Relaxed structures: P63/mmc InSe(0001) on Fm-3m MgO(100)

3 cells of InSe(0001) on 5 of MgO(100), with [11-20] along [001]; the film is strained by +4.0% and +0.0% in the plane and −1.2% along its normal. The learned potential PET-MAD placed the film on the substrate, for up to three pairs of terminations. DFT then relaxed up to 6 Å on each side of the interface, with the rest of the substrate held and the rest of the film rigid, and the same atoms of each slab alone.

The interface (18 In, 45 Mg, 45 O and 18 Se atoms), relaxed in r2SCAN+rVV10:
126
Lattice="2.9591 2.9591 0 -8.8772 5.9181 0 0 0 56" pbc="T T F"
O -1.482 1.479 7.081
O 1.477 1.479 7.081
Mg -2.962 2.959 7.097
Mg -0.003 2.959 7.097
Mg 2.956 2.959 7.097
O -4.441 4.438 7.081
O -1.482 4.438 7.081
Mg -5.921 5.918 7.097
Mg -2.962 5.918 7.097
O -4.441 7.397 7.081
Mg -1.482 1.479 9.186
Mg 1.477 1.479 9.186
O -2.962 2.958 9.204
O -0.003 2.958 9.204
O 2.956 2.958 9.204
Mg -4.441 4.439 9.186
Mg -1.482 4.439 9.186
O -5.921 5.918 9.204
O -2.962 5.918 9.204
Mg -4.441 7.397 9.186
O -1.481 1.479 11.298
O 1.478 1.479 11.298
Mg -2.961 2.959 11.28
Mg -0.002 2.959 11.28
Mg 2.957 2.959 11.28
O -4.44 4.438 11.298
O -1.481 4.438 11.298
Mg -5.92 5.918 11.28
Mg -2.961 5.918 11.28
O -4.44 7.397 11.298
O 0 0 13.38
Mg -1.479 1.479 13.38
Mg 1.48 1.48 13.38
O -2.959 2.959 13.38
O 0 2.959 13.38
Mg -4.439 4.439 13.38
Mg -1.479 4.439 13.38
O -5.918 5.918 13.38
O -2.959 5.918 13.38
Mg -4.439 7.398 13.38
Mg 0 0 15.473
O -1.479 1.479 15.473
O 1.48 1.48 15.473
Mg -2.959 2.959 15.473
Mg 0 2.959 15.473
O -4.439 4.439 15.473
O -1.479 4.439 15.473
Mg -5.918 5.918 15.473
Mg -2.959 5.918 15.473
O -4.439 7.398 15.473
O 0 0 17.565
Mg -1.479 1.479 17.565
Mg 1.48 1.48 17.565
O -2.959 2.959 17.565
O 0 2.959 17.565
Mg -4.439 4.439 17.565
Mg -1.479 4.439 17.565
O -5.918 5.918 17.565
O -2.959 5.918 17.565
Mg -4.439 7.398 17.565
O -1.477 1.477 19.666
Mg -2.959 2.958 19.659
Mg 0.003 2.956 19.662
O -4.44 4.44 19.665
O -1.479 4.438 19.663
Mg -8.876 5.917 19.667
Mg -5.919 5.92 19.666
Mg -2.961 5.92 19.661
O -7.396 7.397 19.671
O -4.44 7.4 19.671
O -2.959 2.957 21.749
O 0.002 0 21.778
Mg -1.477 1.477 21.764
O 0.003 2.956 21.762
Mg -4.44 4.44 21.761
Mg -1.48 4.438 21.752
O -5.918 5.92 21.777
O -2.963 5.921 21.758
Mg -7.394 7.396 21.779
Mg -4.44 7.401 21.777
Mg -2.96 2.957 23.823
Mg -0.004 2.963 23.84
Mg -2.956 5.914 23.835
Mg 0 0.004 23.881
O -1.489 1.489 23.893
O 1.479 1.485 23.91
O -4.429 4.427 23.882
O -1.484 4.438 23.851
Mg -5.912 5.916 23.873
O -4.431 7.395 23.912
Se -0.202 0.502 27.029
Se -5.143 5.448 27.05
Se -1.179 4.458 27.054
In 0.488 2.78 28.259
In -3.466 3.78 28.27
In -4.462 7.723 28.264
In 0.481 2.784 31.051
In -3.468 3.778 31.057
In -4.452 7.719 31.05
Se -0.201 0.509 32.271
Se -1.188 4.455 32.271
Se -5.133 5.441 32.271
Se 0.493 2.781 35.385
Se -3.453 3.767 35.385
Se -4.439 7.713 35.385
In -0.188 0.502 36.605
In -1.175 4.447 36.605
In -5.12 5.434 36.605
In -0.193 0.504 39.4
In -1.179 4.449 39.4
In -5.125 5.436 39.4
Se 0.488 2.783 40.622
Se -3.458 3.769 40.622
Se -4.444 7.714 40.622
Se -0.198 0.512 43.732
Se -1.184 4.457 43.732
Se -5.13 5.444 43.732
In 0.482 2.791 44.956
In -3.463 3.777 44.956
In -4.449 7.723 44.956
In 0.482 2.796 47.757
In -3.464 3.783 47.757
In -4.45 7.728 47.757
Se -0.197 0.515 48.98
Se -1.184 4.46 48.98
Se -5.129 5.447 48.98

The strained slab of P63/mmc InSe(0001) alone (18 In and 18 Se atoms), relaxed in r2SCAN+rVV10:
36
Lattice="2.9591 2.9591 0 -8.8772 5.9181 0 0 0 35.84" pbc="T T F"
Se -0.194 0.514 6.947
Se -1.18 4.458 6.945
Se -5.127 5.444 6.947
In 0.486 2.794 8.17
In -3.46 3.779 8.17
In -4.448 7.725 8.17
In 0.488 2.787 10.968
In -3.458 3.774 10.967
In -4.445 7.72 10.969
Se -0.194 0.51 12.187
Se -1.18 4.455 12.187
Se -5.126 5.442 12.187
Se 0.5 2.781 15.301
Se -3.446 3.768 15.301
Se -4.432 7.713 15.301
In -0.181 0.502 16.521
In -1.167 4.448 16.521
In -5.113 5.434 16.521
In -0.186 0.504 19.316
In -1.172 4.45 19.316
In -5.117 5.436 19.316
Se 0.495 2.783 20.538
Se -3.45 3.769 20.538
Se -4.437 7.715 20.538
Se -0.19 0.512 23.647
Se -1.177 4.458 23.647
Se -5.122 5.444 23.647
In 0.49 2.791 24.872
In -3.456 3.778 24.872
In -4.442 7.723 24.872
In 0.489 2.797 27.673
In -3.456 3.783 27.673
In -4.443 7.729 27.673
Se -0.19 0.515 28.895
Se -1.176 4.461 28.895
Se -5.122 5.447 28.895
